Computed properties of CuHg2ScTe4 (Cm)

CuHg2ScTe4 was derived from CuHg2InSe4 (Cm; itself a constructed crystal) by replacing Se by Te, then replacing In by Sc.

Structure relaxed by r2SCAN in a DFT program. Relaxed separately: the hybrid HSE06 and PBEsol.

Computing times, on virtual CPUs of a shared AMD EPYC server
Method | k-points | One run
r2SCAN | 6×4×6 | 3.5 min on 1 CPU
PBEsol | 6×4×6 | 1.9 min on 1 CPU
HSE06 | 4×2×4 | 2.5 min on 2 CPUs
HISS | 4×2×4 | 2.7 min on 2 CPUs
One run is the wall time to compute the 8-atom cell from scratch, at fixed geometry with those k-points, plus any analysis of its bands, orbitals and charges, which differs between methods. Semilocal runs correct the energies, forces and stresses of HSE06 and HISS for a coarse k-mesh, and a single run's time leaves them out.

Spin-orbit coupling is left out of the properties listed below, though the crystal holds Hg and Te. The HSE06 k-mesh is coarse, which can put its gap about 0.1 eV off.

Property | r2SCAN | HSE06 | PBEsol
Band gap (eV) | 0.59 | 1.11 | 0.30
Formation energy (eV/atom) | −0.467 | −0.542 | −0.341
Volume per atom (Å³) | 32.75 | 32.97 | 31.62
Bulk modulus (GPa) | n/a | n/a | 41
Harmonic-mean electron mass (m_e) | 0.108 | 0.121 | 0.073
Harmonic-mean hole mass (m_e) | n/a | n/a | 0.59

In r2SCAN the gap is nearly direct; the valence edge is mainly Te p and Cu d; the conduction edge is mainly Hg s, Te p and Te s. The hybrid HISS in a DFT program disagrees on the harmonic-mean hole mass, giving 0.31 m_e.

At 0 K, r2SCAN finds no imaginary vibration at the zone centre.

The crystal is monoclinic (Cm). Its primitive cell in POSCAR format:
CuHg2ScTe4
1.0
0 0 -4.5471
-0.0607 -7.8172 0
-7.3414 3.8446 2.2735
Cu Te Sc Hg
1 4 1 2
Direct
0.0017 0.0104 0.0033
0.9455 0.2778 0.891
0.6873 0.6909 0.3745
0.4517 0.8261 0.9034
0.1762 0.1832 0.3524
0.4988 0.5232 0.9976
0.7504 0.0992 0.5007
0.2659 0.5829 0.5318

Sc has 4 Te at 2.78 to 2.84 Å; Cu has 4 Te at 2.57 to 2.65 Å; Hg has 4 Te at 2.78 to 2.93 Å.